Relaxed structures from a DFT study of interstitial H in amorphous Ga-Zn oxide (Ga:Zn = 1:2)

They can include metastable forms and reference structures, such as a clean host or a free molecule. Learned potentials proposed many of the starting structures, and made any amorphous part.

A periodic cell (Ga24HO84Zn48, charge +1), relaxed in HSE06:
157
Lattice="12.6194 0 0 0 12.6194 0 0 0 12.6194" pbc="T T T"
O 3.104 0.031 0.078
O 8.519 12.139 0.202
Ga 9.974 0.597 0.296
Zn 1.995 1.689 0.296
O 3.142 3.244 0.277
Zn 11.865 10.388 0.303
Zn 3.488 7.521 0.4
O 1.689 8.511 0.422
O 6.726 9.438 0.449
Ga 2.507 10.862 0.4
Zn 7.641 7.705 0.92
Zn 4.794 0.515 1.026
O 11.896 3.743 1.004
Zn 8.409 10.402 0.995
O 2.273 6.006 1.094
O 9.446 8.586 1.064
Ga 5.166 9.747 1.391
Ga 6.021 3.64 1.471
O 11.741 7.089 1.515
Ga 3.135 4.512 1.638
Ga 1.031 7.226 1.608
O 0.833 1.235 1.753
O 10.311 1.423 1.903
O 4.915 5.067 1.86
O 5.346 2.035 2.042
Ga 11.97 2.232 2.059
O 4.462 8.207 2.141
O 11.866 9.856 2.094
Zn 11.374 5.204 2.178
O 2.169 10.908 2.206
O 5.222 11.425 2.188
Ga 10.721 8.505 2.435
O 7.495 3.838 2.532
O 7.365 6.979 2.711
O 8.126 10.387 2.917
Zn 1.563 0.012 2.993
Zn 5.374 6.507 3.109
Zn 0.884 9.775 3.086
O 2.828 3.721 3.244
Zn 6.865 11.845 3.188
O 7.946 0.708 3.251
O 9.832 5.338 3.417
Ga 8.017 5.353 3.418
O 1.519 7.745 3.359
Zn 4.156 2.351 3.542
O 0.132 5.326 3.592
Ga 9.674 1.121 3.675
Zn 8.033 8.564 3.707
O 3.308 0.651 3.783
Zn 7.289 2.384 3.815
O 11.935 2.643 3.827
Zn 4.036 11.489 3.818
Zn 3.451 8.391 3.894
Zn 1.043 3.636 3.969
O 10.032 8.742 4.117
O 10.62 12.305 4.207
Zn 9.519 10.792 4.251
Zn 10.607 3.917 4.479
Ga 0.659 6.67 4.688
O 9.144 2.527 4.845
O 6.732 5.397 4.791
O 6.531 8.811 4.84
O 3.318 10.06 4.848
H 2.723 5.509 4.941
O 4.381 6.964 4.875
O 0.406 9.588 4.913
O 1.149 12.15 4.93
O 5.712 2.256 5.011
O 5.815 11.809 5.049
Zn 2.242 1.052 5.443
Zn 11.912 12.32 5.585
O 1.564 2.818 5.667
O 2.087 5.7 5.653
Zn 6.24 7.103 5.696
Zn 11.394 8.998 5.697
Ga 1.753 10.453 5.729
Ga 6.656 10.316 5.817
O 12.061 7.189 5.941
O 8.443 10.736 5.912
Ga 5.422 0.723 6.019
Zn 6.079 3.956 5.997
O 11.046 4.046 6.394
Zn 3.431 7.006 6.625
O 3.704 0.779 6.719
Zn 12.486 2.78 6.67
O 11.117 10.695 6.726
Zn 9.281 3.206 6.807
Zn 2.573 3.9 6.869
O 12.056 0.98 6.989
Zn 11.257 5.845 7.057
O 2.192 8.421 7.129
O 4.46 3.691 7.223
O 7.574 4.061 7.253
O 7.173 7.168 7.407
O 6.206 9.977 7.548
Ga 9.406 10.67 7.473
O 1.67 10.978 7.511
O 6.097 0.68 7.785
Ga 7.866 5.627 8.149
Zn 2.884 12.303 8.106
Ga 0.789 7.857 8.219
Zn 4.362 2.04 8.348
O 1.15 3.293 8.303
O 9.708 5.765 8.301
O 3.997 6.356 8.311
Zn 12.455 10.9 8.255
Zn 10.846 0.651 8.385
Zn 7.897 0.841 8.44
O 0.155 6.147 8.376
O 9.531 2.169 8.497
Ga 7.229 8.713 8.455
O 9.277 12.151 8.498
O 12.078 9.026 8.608
O 9.018 9.211 8.564
Zn 2.879 9.605 8.619
Zn 5.05 4.832 8.733
Zn 5.726 11.466 8.686
Zn 1.124 1.652 9.388
Ga 0.728 4.735 9.385
O 3.894 11.085 9.352
O 2.993 1.08 9.457
O 12.464 12.512 9.458
O 6.685 5.494 9.659
Zn 10.546 8.611 9.722
O 1.899 8.312 9.778
O 4.775 3.22 10.009
Ga 10.367 5.403 9.989
Zn 3.1 6.781 9.965
O 6.267 8.461 9.99
O 7.544 1.642 10.325
Ga 9.196 2.5 10.275
O 11.821 4.317 10.313
O 6.696 11.192 10.274
O 2.152 5.123 10.396
O 9.136 4.244 10.702
Ga 6.042 6.874 10.808
O 10.185 6.995 10.773
Zn 3.83 12.519 10.844
Ga 5.974 2.343 11.088
Zn 3.332 3.924 11.169
Zn 0.894 8.964 11.272
Zn 5.782 9.868 11.26
Ga 0.086 12.505 11.286
O 0.68 1.678 11.367
Zn 7.314 12.499 11.416
O 4.343 6.787 11.454
O 11.592 9.146 11.48
O 10.284 1.821 11.557
Zn 7.652 4.86 11.602
O 5.456 0.718 11.751
Zn 11.831 3.084 11.82
O 1.115 10.986 11.782
O 7.213 6.558 12.164
O 6.528 3.52 12.344
Zn 10.734 7.677 12.423
O 4.097 9.979 12.486
O 11.403 12.164 12.493

A periodic cell (Ga24HO84Zn48, charge +1), relaxed in r2SCAN:
157
Lattice="12.6194 0 0 0 12.6194 0 0 0 12.6194" pbc="T T T"
O 3.083 12.612 0.057
O 8.403 12.258 0.246
Ga 9.917 0.644 0.335
Zn 1.95 1.627 0.334
O 3.077 3.192 0.253
Zn 3.346 7.662 0.266
O 1.606 8.548 0.435
O 6.78 9.48 0.393
Zn 11.85 10.369 0.372
Ga 2.474 10.837 0.4
Zn 7.943 7.818 0.609
Zn 4.774 0.455 0.972
O 9.552 8.737 1.04
Zn 8.396 10.524 1.027
O 11.971 3.733 1.106
O 2.255 6.012 1.051
Ga 5.205 9.758 1.335
Ga 6.014 3.478 1.411
Ga 3.084 4.494 1.601
Zn 5.707 6.631 1.627
O 11.751 7.075 1.567
O 4.907 4.926 1.723
Ga 1.055 7.23 1.682
O 0.8 1.118 1.785
O 10.292 1.446 1.949
O 5.339 1.918 2.046
O 4.527 8.159 2.012
Ga 11.989 2.188 2.124
O 11.983 9.83 2.155
O 2.246 10.882 2.224
O 5.214 11.409 2.159
Zn 11.429 5.195 2.254
O 7.452 3.802 2.513
O 7.496 6.97 2.487
Ga 10.764 8.543 2.481
O 8.088 10.407 2.927
Zn 1.542 12.569 3.066
O 2.781 3.643 3.179
Zn 1.031 9.71 3.153
Zn 6.81 11.879 3.205
O 7.941 0.702 3.346
Ga 8.035 5.356 3.27
O 9.828 5.326 3.427
O 1.613 7.675 3.418
Zn 4.112 2.287 3.514
Zn 7.964 8.549 3.614
Ga 9.686 1.122 3.737
O 3.317 0.591 3.837
O 0.069 5.343 3.776
Zn 3.966 11.386 3.796
Zn 7.304 2.4 3.882
O 11.945 2.614 3.892
Zn 3.666 8.142 3.93
Zn 1.035 3.654 4.004
O 9.984 8.731 4.124
O 10.628 12.276 4.212
H 5.874 5.566 4.333
Zn 9.466 10.805 4.28
Zn 10.646 3.941 4.517
O 6.729 5.363 4.766
O 6.518 8.823 4.804
O 3.314 9.895 4.787
O 9.143 2.557 4.881
Ga 0.749 6.663 4.863
O 0.389 9.523 4.925
O 5.685 2.273 5.021
O 5.745 11.783 5.027
O 1.198 12.048 4.968
O 4.425 6.867 5.138
Zn 2.208 1.002 5.484
Zn 11.963 12.251 5.572
O 1.619 2.812 5.686
Zn 11.332 9.01 5.671
Ga 1.802 10.214 5.829
Ga 6.631 10.324 5.817
Zn 6.121 7.259 5.871
O 8.415 10.758 5.946
Ga 5.407 0.709 6.022
Zn 6.089 3.855 6.13
O 1.884 5.848 6.057
O 12.116 7.292 6.173
Zn 2.738 4.209 6.324
O 11.053 4.068 6.424
Zn 12.532 2.799 6.717
Zn 3.343 7.01 6.733
O 11.107 10.688 6.711
O 3.705 0.862 6.784
Zn 9.312 3.216 6.838
O 12.057 0.972 6.928
Zn 11.241 5.835 7.133
O 2.112 8.535 7.104
O 4.408 3.824 7.196
O 7.603 4.106 7.262
O 7.209 7.19 7.442
O 6.149 9.927 7.542
Ga 9.414 10.685 7.494
O 1.637 11.011 7.538
O 6.222 0.558 7.68
Ga 0.608 7.852 8.036
Zn 2.838 12.337 8.113
Ga 7.862 5.65 8.219
Zn 10.868 0.693 8.345
Zn 3.962 2.248 8.303
Zn 12.417 10.916 8.27
Zn 7.944 0.83 8.407
O 0.837 3.187 8.434
O 9.693 5.794 8.398
O 4.184 6.618 8.422
O 9.563 2.21 8.53
Ga 7.229 8.745 8.493
O 9.335 12.163 8.537
O 12.586 6.206 8.581
O 9.011 9.237 8.597
Zn 5.706 11.495 8.631
O 12.024 9.07 8.685
Zn 2.789 9.643 8.689
Zn 4.941 4.924 8.768
Ga 0.628 4.711 9.405
O 3.882 11.113 9.358
O 2.87 1.114 9.483
Zn 0.962 1.602 9.456
O 12.403 12.499 9.498
O 6.664 5.517 9.734
O 1.825 8.317 9.74
Zn 10.49 8.642 9.797
O 4.716 3.259 9.944
Zn 2.989 6.805 9.926
Ga 10.337 5.485 10.108
O 6.385 8.476 10.1
O 2.217 5.052 10.188
O 6.713 11.203 10.208
O 7.529 1.652 10.265
Ga 9.169 2.55 10.302
O 11.808 4.478 10.556
O 9.069 4.3 10.762
Ga 5.905 6.898 10.788
Zn 3.778 12.541 10.811
O 9.957 7.06 10.928
Ga 5.931 2.338 10.976
Zn 3.237 3.866 11.157
Zn 0.834 8.993 11.199
Zn 5.752 9.945 11.224
Ga 12.604 12.484 11.339
O 4.229 6.783 11.45
Zn 7.294 12.52 11.363
O 0.59 1.645 11.465
O 11.567 9.147 11.505
O 10.244 1.876 11.608
Zn 7.54 4.919 11.599
O 5.41 0.724 11.682
O 1.048 10.981 11.819
Zn 11.809 3.099 11.911
O 6.529 3.452 12.287
O 6.845 6.517 12.413
O 4.076 9.928 12.448
Zn 10.877 7.632 12.47
O 11.267 12.106 12.508

A periodic cell (Ga24HO84Zn48, charge +1), relaxed in HSE06:
157
Lattice="12.6194 0 0 0 12.6194 0 0 0 12.6194" pbc="T T T"
O 3.086 0.02 0.052
O 8.418 12.249 0.231
Ga 9.921 0.642 0.33
Zn 1.935 1.64 0.335
O 3.061 3.205 0.257
Zn 3.33 7.638 0.289
O 1.59 8.511 0.446
O 6.771 9.477 0.401
Zn 11.861 10.377 0.363
Ga 2.487 10.877 0.403
Zn 7.935 7.821 0.61
Zn 4.787 0.454 0.968
O 9.551 8.732 1.035
Zn 8.393 10.522 1.024
O 11.937 3.729 1.102
O 2.256 6.001 1.08
Ga 5.192 9.759 1.33
Ga 6.015 3.482 1.408
Ga 3.091 4.486 1.614
Zn 5.712 6.629 1.631
O 11.742 7.074 1.57
O 4.911 4.926 1.716
Ga 1.042 7.204 1.699
O 0.798 1.141 1.797
O 10.294 1.431 1.948
O 5.333 1.929 2.036
O 4.53 8.159 2.004
Ga 11.977 2.193 2.122
O 11.976 9.83 2.144
O 2.235 10.896 2.216
O 5.213 11.402 2.16
Zn 11.417 5.192 2.262
O 7.444 3.806 2.513
O 7.501 6.963 2.487
Ga 10.765 8.545 2.469
O 8.095 10.405 2.924
Zn 1.023 9.709 3.139
Zn 1.541 12.578 3.066
O 2.8 3.647 3.195
Zn 6.81 11.86 3.219
O 7.93 0.698 3.312
Ga 8.032 5.352 3.272
O 9.818 5.303 3.437
O 1.607 7.69 3.418
Zn 4.12 2.279 3.513
Zn 7.976 8.548 3.61
Ga 9.666 1.103 3.723
O 0.108 5.364 3.729
O 3.317 0.593 3.843
Zn 3.964 11.391 3.795
Zn 7.302 2.389 3.867
O 11.95 2.639 3.877
Zn 3.655 8.142 3.934
Zn 1.039 3.664 4.002
O 9.992 8.73 4.11
O 10.614 12.276 4.214
Zn 9.471 10.792 4.286
H 5.875 5.584 4.354
Zn 10.618 3.906 4.523
O 6.731 5.361 4.765
O 6.549 8.828 4.814
O 3.304 9.902 4.782
O 9.133 2.528 4.879
Ga 0.754 6.661 4.855
O 0.387 9.547 4.918
O 5.7 2.261 5.029
O 5.753 11.776 5.036
O 1.195 12.064 4.97
O 4.44 6.885 5.143
Zn 2.216 1.009 5.486
Zn 11.955 12.258 5.568
O 1.612 2.816 5.691
Zn 11.347 9.001 5.668
Ga 1.797 10.228 5.819
Ga 6.644 10.324 5.825
Zn 6.139 7.272 5.87
Ga 5.415 0.701 6.026
O 1.905 5.849 6.026
O 8.42 10.762 5.951
Zn 6.092 3.849 6.13
O 12.114 7.277 6.142
Zn 2.745 4.208 6.306
O 11.043 4.067 6.422
Zn 12.529 2.797 6.73
Zn 3.34 7.014 6.731
O 11.105 10.683 6.711
O 3.716 0.859 6.783
Zn 9.312 3.216 6.849
O 12.032 0.975 6.928
Zn 11.24 5.838 7.127
O 2.105 8.532 7.107
O 4.41 3.82 7.194
O 7.602 4.109 7.265
O 7.212 7.184 7.454
O 6.164 9.915 7.543
Ga 9.419 10.683 7.495
O 1.647 11.011 7.529
O 6.228 0.537 7.677
Ga 0.62 7.857 8.057
Zn 2.856 12.331 8.11
Ga 7.864 5.647 8.222
Zn 3.966 2.246 8.301
Zn 12.425 10.913 8.258
Zn 10.862 0.686 8.356
Zn 7.944 0.823 8.414
O 9.691 5.791 8.402
O 4.169 6.606 8.424
O 9.551 2.202 8.537
O 0.815 3.19 8.454
Ga 7.239 8.737 8.496
O 9.332 12.154 8.537
O 12.605 6.202 8.558
O 9.013 9.24 8.596
Zn 5.714 11.473 8.637
O 12.023 9.067 8.673
Zn 2.784 9.644 8.683
Zn 4.943 4.92 8.764
Ga 0.621 4.718 9.412
O 3.883 11.115 9.353
O 2.868 1.113 9.474
Zn 0.965 1.604 9.466
O 12.405 12.494 9.499
O 6.66 5.519 9.733
O 1.823 8.322 9.742
Zn 10.497 8.648 9.799
Zn 2.986 6.802 9.932
O 4.711 3.257 9.952
Ga 10.326 5.488 10.111
O 6.393 8.466 10.098
O 2.196 5.06 10.213
O 6.71 11.202 10.221
O 7.523 1.66 10.266
Ga 9.161 2.551 10.303
O 11.802 4.497 10.559
O 9.064 4.298 10.757
Ga 5.905 6.896 10.791
Zn 3.781 12.55 10.805
O 9.967 7.061 10.927
Ga 5.929 2.34 10.979
Zn 3.238 3.877 11.162
Zn 0.854 8.986 11.228
Zn 5.771 9.929 11.232
Ga 12.605 12.482 11.334
O 4.231 6.81 11.45
Zn 7.299 12.528 11.358
O 0.579 1.642 11.465
O 11.581 9.148 11.502
O 10.229 1.88 11.61
Zn 7.535 4.915 11.597
O 5.414 0.728 11.68
O 1.056 10.989 11.833
Zn 11.793 3.108 11.905
O 6.524 3.452 12.285
O 6.847 6.516 12.407
Zn 10.883 7.644 12.466
O 4.071 9.958 12.454
O 11.27 12.111 12.498

A periodic cell (Ga24HO84Zn48, charge +1), relaxed in r2SCAN:
157
Lattice="12.6194 0 0 0 12.6194 0 0 0 12.6194" pbc="T T T"
O 3.093 0.009 0.067
O 3.129 3.25 0.243
Ga 9.92 0.581 0.316
Zn 1.992 1.68 0.29
Zn 3.471 7.511 0.338
Zn 11.848 10.323 0.3
O 8.418 12.171 0.257
O 1.687 8.505 0.375
Ga 2.489 10.837 0.387
O 6.723 9.416 0.457
Zn 7.638 7.693 0.931
Zn 4.78 0.523 0.977
O 11.928 3.724 1.038
Zn 8.379 10.411 1.01
O 2.252 5.995 1.074
O 9.426 8.583 1.092
Ga 6.014 3.62 1.425
Ga 5.145 9.742 1.369
O 11.723 7.059 1.509
Ga 3.102 4.494 1.641
Ga 1.012 7.241 1.57
O 0.839 1.174 1.751
O 10.293 1.412 1.911
O 4.89 5.033 1.869
O 5.374 2 2.022
Ga 11.976 2.183 2.058
O 4.433 8.19 2.105
O 11.862 9.829 2.101
Zn 11.38 5.182 2.183
O 2.195 10.882 2.211
O 5.213 11.424 2.166
O 7.49 3.834 2.497
Ga 10.721 8.473 2.457
O 7.331 6.993 2.757
O 8.08 10.38 2.946
Zn 1.577 0.002 3.032
Zn 5.344 6.479 3.08
Zn 0.866 9.819 3.109
O 2.783 3.621 3.2
Zn 6.836 11.891 3.152
O 1.453 7.715 3.338
O 7.991 0.676 3.385
Ga 8.017 5.335 3.416
O 9.83 5.368 3.409
Zn 4.176 2.319 3.52
Ga 9.743 1.16 3.731
O 0.034 5.246 3.715
Zn 8.052 8.557 3.68
O 3.333 0.633 3.811
Zn 7.322 2.393 3.809
O 11.901 2.554 3.842
Zn 3.3 8.345 3.776
Zn 3.999 11.451 3.8
Zn 1.01 3.566 3.952
O 10.007 8.74 4.132
Zn 9.5 10.832 4.243
O 10.656 12.296 4.229
Zn 10.694 3.981 4.487
H 5.628 8.624 4.665
O 9.167 2.595 4.842
O 6.747 5.338 4.807
Ga 0.71 6.596 4.755
O 4.576 7.195 4.822
O 3.343 9.983 4.825
O 6.543 8.87 4.939
O 0.393 9.612 4.915
O 5.719 2.261 4.992
O 5.761 11.809 5.026
O 1.221 12.109 4.953
Zn 2.251 1.042 5.477
Zn 11.985 12.275 5.583
O 1.617 2.836 5.667
Zn 11.382 8.995 5.688
O 2.089 5.904 5.752
Ga 1.799 10.322 5.806
Zn 6.264 6.909 5.856
Ga 6.659 10.472 5.931
O 8.463 10.683 5.932
Ga 5.43 0.748 6.037
Zn 6.142 3.892 6.033
O 12.097 7.23 6.012
Zn 2.785 4.229 6.221
O 11.102 4.038 6.402
Zn 3.413 7.1 6.528
Zn 12.574 2.8 6.749
O 11.14 10.681 6.721
O 3.731 0.908 6.79
Zn 9.336 3.208 6.798
O 12.117 0.967 6.963
O 4.429 3.835 7.133
Zn 11.288 5.834 7.066
O 2.167 8.553 7.063
O 7.617 4.032 7.285
O 7.279 7.141 7.43
Ga 9.45 10.647 7.501
O 1.672 11.039 7.538
O 6.307 0.429 7.625
O 6.175 9.921 7.587
Ga 0.754 7.855 8.111
Zn 2.894 12.36 8.11
Ga 7.923 5.581 8.218
O 4.229 6.619 8.198
Zn 10.89 0.645 8.338
Zn 3.844 2.363 8.315
O 9.761 5.729 8.328
Zn 12.456 10.9 8.274
Zn 7.977 0.821 8.385
O 1.014 3.176 8.407
O 0.111 6.165 8.437
O 9.58 2.158 8.486
Ga 7.245 8.689 8.492
O 9.352 12.124 8.539
O 12.081 9.033 8.637
O 9.033 9.191 8.58
Zn 2.857 9.667 8.642
Zn 5.025 4.948 8.68
Zn 5.748 11.479 8.709
Zn 0.979 1.582 9.441
Ga 0.755 4.714 9.36
O 3.905 11.129 9.36
O 2.891 1.116 9.489
O 12.427 12.478 9.5
O 6.702 5.473 9.683
O 1.905 8.318 9.71
Zn 10.546 8.582 9.733
Zn 3.188 6.863 9.82
O 4.721 3.309 9.923
Ga 10.423 5.416 10.028
O 6.335 8.433 10.057
O 2.307 5.155 10.153
O 7.524 1.646 10.263
Ga 9.195 2.478 10.262
O 6.726 11.172 10.29
O 11.905 4.422 10.459
O 9.167 4.23 10.692
O 10.05 6.998 10.799
Zn 3.799 12.555 10.821
Ga 6.056 6.838 10.852
Ga 5.928 2.382 10.963
Zn 3.345 4.045 11.196
Zn 0.882 8.933 11.205
Zn 5.775 9.87 11.259
Ga 0.021 12.471 11.339
O 0.612 1.635 11.446
O 4.321 6.735 11.414
Zn 7.272 12.536 11.408
O 11.591 9.076 11.481
O 10.257 1.809 11.578
Zn 7.693 4.831 11.609
O 5.414 0.765 11.685
Zn 11.812 3.071 11.847
O 1.068 10.954 11.801
O 6.487 3.51 12.284
O 7.134 6.462 12.279
Zn 10.691 7.638 12.435
O 4.084 9.949 12.454
O 11.303 12.084 12.501

A periodic cell (Ga24HO84Zn48, charge +1), relaxed in HSE06:
157
Lattice="12.6194 0 0 0 12.6194 0 0 0 12.6194" pbc="T T T"
O 3.096 0.037 0.063
O 3.115 3.262 0.247
O 8.43 12.166 0.241
Ga 9.921 0.583 0.31
Zn 1.976 1.693 0.295
Zn 11.854 10.342 0.302
Zn 3.459 7.488 0.351
O 1.681 8.474 0.389
Ga 2.5 10.879 0.394
O 6.712 9.415 0.465
Zn 7.637 7.693 0.927
Zn 4.795 0.522 0.971
O 11.899 3.716 1.036
Zn 8.371 10.412 1.009
O 2.254 5.983 1.099
O 9.423 8.584 1.089
Ga 6.01 3.627 1.425
Ga 5.133 9.746 1.364
O 11.719 7.063 1.513
Ga 1.007 7.218 1.586
Ga 3.106 4.486 1.654
O 0.834 1.192 1.762
O 10.297 1.396 1.911
O 4.891 5.035 1.874
O 5.367 2.012 2.012
Ga 11.965 2.186 2.06
O 4.434 8.196 2.103
O 11.854 9.833 2.097
Zn 11.38 5.181 2.189
O 2.184 10.896 2.207
O 5.208 11.42 2.168
Ga 10.72 8.477 2.445
O 7.483 3.837 2.491
O 7.339 6.985 2.754
O 8.079 10.374 2.945
Zn 1.578 0.011 3.032
Zn 5.347 6.497 3.068
Zn 0.86 9.807 3.097
O 2.802 3.617 3.212
Zn 6.833 11.868 3.175
O 7.972 0.677 3.332
O 1.456 7.735 3.335
Ga 8.018 5.328 3.412
O 9.826 5.335 3.412
Zn 4.185 2.307 3.52
Ga 9.712 1.133 3.713
O 0.092 5.265 3.651
Zn 8.054 8.553 3.677
O 3.333 0.631 3.822
Zn 7.317 2.385 3.792
O 11.912 2.574 3.833
Zn 3.306 8.35 3.783
Zn 3.999 11.452 3.8
Zn 1.017 3.576 3.951
O 10.007 8.738 4.115
Zn 9.506 10.806 4.248
O 10.633 12.291 4.228
Zn 10.663 3.939 4.489
Ga 0.716 6.594 4.737
H 5.635 8.573 4.7
O 9.155 2.558 4.839
O 6.766 5.325 4.81
O 4.601 7.22 4.828
O 3.326 9.993 4.824
O 6.55 8.859 4.939
O 0.394 9.629 4.913
O 5.732 2.244 4.999
O 5.768 11.795 5.036
O 1.211 12.129 4.955
Zn 2.256 1.055 5.479
Zn 11.968 12.284 5.577
O 1.613 2.846 5.676
O 2.111 5.918 5.719
Zn 11.399 8.979 5.685
Zn 6.3 6.896 5.847
Ga 1.786 10.359 5.789
O 12.052 7.192 5.933
Ga 6.663 10.451 5.932
O 8.46 10.677 5.935
Ga 5.438 0.734 6.04
Zn 6.151 3.877 6.035
Zn 2.79 4.241 6.202
O 11.09 4.036 6.396
Zn 3.407 7.11 6.539
O 11.136 10.668 6.721
O 3.741 0.902 6.787
Zn 12.566 2.796 6.754
Zn 9.337 3.201 6.804
O 12.089 0.968 6.96
O 4.431 3.835 7.127
Zn 11.287 5.837 7.057
O 2.16 8.546 7.091
O 7.621 4.034 7.288
O 7.285 7.133 7.441
Ga 9.45 10.643 7.496
O 1.68 11.042 7.527
O 6.308 0.418 7.625
O 6.184 9.906 7.585
Zn 2.906 12.359 8.109
Ga 7.929 5.576 8.222
O 4.216 6.607 8.209
Ga 0.782 7.868 8.176
Zn 3.866 2.354 8.308
O 9.763 5.727 8.334
Zn 12.463 10.901 8.26
Zn 10.883 0.64 8.351
Zn 7.975 0.813 8.393
O 0.971 3.185 8.425
O 0.132 6.173 8.412
O 9.57 2.151 8.494
Ga 7.254 8.681 8.493
O 9.348 12.114 8.53
O 12.089 9.036 8.642
O 9.032 9.195 8.579
Zn 2.861 9.672 8.636
Zn 5.027 4.944 8.676
Zn 5.757 11.458 8.709
Ga 0.741 4.727 9.364
O 3.908 11.138 9.353
O 2.89 1.121 9.48
Zn 0.984 1.593 9.454
O 12.429 12.478 9.499
O 6.701 5.473 9.679
O 1.92 8.331 9.738
Zn 10.549 8.598 9.741
Zn 3.186 6.853 9.835
O 4.72 3.304 9.929
Ga 10.412 5.425 10.034
O 6.343 8.426 10.054
O 2.286 5.157 10.171
O 7.52 1.655 10.265
Ga 9.188 2.484 10.262
O 6.722 11.173 10.298
O 11.899 4.452 10.469
O 9.161 4.233 10.688
Ga 6.06 6.835 10.846
O 10.066 7.007 10.799
Zn 3.803 12.568 10.816
Ga 5.928 2.385 10.968
Zn 3.341 4.045 11.195
Zn 0.896 8.938 11.243
Zn 5.797 9.858 11.266
Ga 0.019 12.473 11.332
O 0.602 1.635 11.447
O 4.332 6.746 11.419
Zn 7.278 12.543 11.401
O 11.6 9.088 11.489
O 10.242 1.819 11.58
Zn 7.69 4.827 11.616
O 5.421 0.77 11.682
Zn 11.799 3.083 11.842
O 1.072 10.969 11.821
O 6.478 3.514 12.285
O 7.151 6.472 12.26
Zn 10.701 7.652 12.434
O 4.08 9.982 12.459
O 11.3 12.094 12.485

A periodic cell (Ga24HO84Zn48, charge -1), relaxed in r2SCAN:
157
Lattice="12.6194 0 0 0 12.6194 0 0 0 12.6194" pbc="T T T"
O 3.05 0.078 0.242
Ga 9.966 0.511 0.192
Zn 11.098 10.095 0.235
O 8.416 12.195 0.158
O 1.951 8.694 0.31
Zn 1.988 1.763 0.37
O 3.11 3.366 0.377
Zn 3.737 7.586 0.376
Ga 2.485 10.769 0.423
O 6.761 9.423 0.462
O 9.521 8.805 0.566
O 12.262 6.786 0.666
O 11.762 3.786 0.878
Zn 7.883 7.746 0.858
Zn 8.42 10.432 0.934
Zn 4.791 0.563 1.023
O 2.58 6.126 1.13
Ga 1.211 7.331 1.369
Ga 5.255 9.835 1.426
Ga 6.191 3.664 1.491
O 10.365 1.283 1.782
Ga 3.299 4.593 1.787
O 5.091 5.102 1.89
Zn 11.65 5.46 1.939
O 5.469 2.055 2.019
Ga 11.841 2.331 1.956
O 11.748 9.654 2.004
O 0.987 1.714 2.115
O 4.51 8.292 2.136
O 1.89 10.925 2.166
O 5.318 11.506 2.235
H 11.086 9.03 2.329
O 7.635 3.893 2.636
O 7.464 7.032 2.696
O 8.238 10.422 2.886
Zn 1.587 0.034 2.972
Zn 5.374 6.604 3.141
Zn 0.676 9.737 3.126
O 1.469 7.754 3.21
Zn 7.016 11.929 3.174
O 8.108 0.784 3.251
O 0.354 5.025 3.354
O 3.081 3.803 3.456
Zn 4.324 2.3 3.551
Zn 1.101 3.255 3.644
Ga 7.867 5.432 3.623
O 3.344 0.665 3.747
Ga 9.875 1.19 3.709
Zn 8.067 8.627 3.715
O 11.511 2.513 3.76
Ga 10.593 6.966 3.82
Zn 3.34 8.451 3.816
Zn 4.157 11.541 3.894
Zn 7.415 2.395 3.954
O 10.718 12.273 4.208
Zn 9.643 10.729 4.266
O 9.47 5.558 4.495
Ga 0.822 6.429 4.464
O 9.945 8.673 4.465
Zn 10.543 3.937 4.568
O 6.439 5.493 4.797
O 4.335 7.13 4.822
O 6.536 8.925 4.819
O 3.294 10.114 4.793
O 1.158 12.157 4.925
O 5.757 2.283 5.042
O 9.125 2.5 5
O 0.373 9.552 4.996
O 5.814 11.905 5.054
Zn 2.293 1.007 5.448
O 11.832 6.944 5.382
O 1.566 2.778 5.476
Zn 2.902 4.208 5.65
Zn 11.944 12.392 5.641
Zn 6.108 7.263 5.737
Ga 1.753 10.451 5.741
O 1.951 5.849 5.753
Ga 6.682 10.423 5.824
O 8.452 10.911 5.902
Zn 6.011 4.012 6.026
Zn 11.443 8.971 5.954
Ga 5.44 0.798 6.125
O 11.174 3.959 6.45
Zn 3.343 6.98 6.542
Zn 0.077 2.82 6.731
O 3.695 0.927 6.787
O 11.12 10.847 6.764
Zn 9.313 3.258 6.854
Zn 11.304 5.816 6.923
O 4.28 3.876 7.049
O 12.178 1.017 7.081
O 2.228 8.514 7.102
O 7.547 4.083 7.21
O 7.185 7.211 7.363
O 6.199 9.987 7.538
Ga 9.393 10.77 7.469
O 1.681 11.053 7.52
O 6.26 0.497 7.718
Ga 7.867 5.656 8.081
Zn 2.944 12.365 8.136
O 9.729 5.689 8.19
O 0.177 6.119 8.244
Ga 0.876 7.822 8.189
O 12.003 8.88 8.161
Zn 12.461 10.887 8.236
Zn 3.429 2.571 8.308
O 4.144 6.589 8.255
Zn 10.867 0.682 8.391
Zn 7.944 0.864 8.412
O 1.306 3.11 8.401
Ga 7.245 8.742 8.432
O 9.53 2.195 8.503
O 9.041 9.241 8.482
Zn 2.911 9.665 8.591
O 9.321 12.178 8.604
Zn 4.975 4.928 8.659
Zn 5.74 11.486 8.712
Ga 0.81 4.689 9.247
O 3.909 11.116 9.369
O 2.854 1.09 9.533
Zn 0.94 1.496 9.473
O 12.388 12.424 9.528
O 6.718 5.491 9.62
Zn 10.584 8.592 9.565
O 1.867 8.362 9.735
Ga 10.428 5.369 9.882
Zn 3.158 6.893 9.881
O 4.587 3.428 9.993
O 6.351 8.486 10.015
O 11.875 4.241 10.159
O 7.441 1.748 10.275
Ga 9.139 2.509 10.273
O 2.158 5.259 10.293
O 6.754 11.225 10.279
O 10.221 6.987 10.614
O 9.227 4.25 10.747
Ga 6.113 6.872 10.784
Zn 3.671 12.522 10.921
Ga 5.821 2.464 10.982
O 11.64 9.218 11.193
Zn 0.924 9.1 11.265
Zn 5.886 9.907 11.295
Zn 7.192 0.014 11.395
O 10.286 1.726 11.448
Zn 3.313 4.255 11.351
O 4.386 6.729 11.393
Ga 0.081 12.331 11.36
O 0.596 1.554 11.539
O 1.401 11.052 11.537
Zn 7.702 4.875 11.576
O 5.333 0.825 11.689
Zn 11.793 3.059 11.717
O 7.209 6.541 12.212
O 6.53 3.541 12.307
Zn 10.875 7.604 12.285
O 4.215 10.141 12.512
O 11.36 11.952 12.525
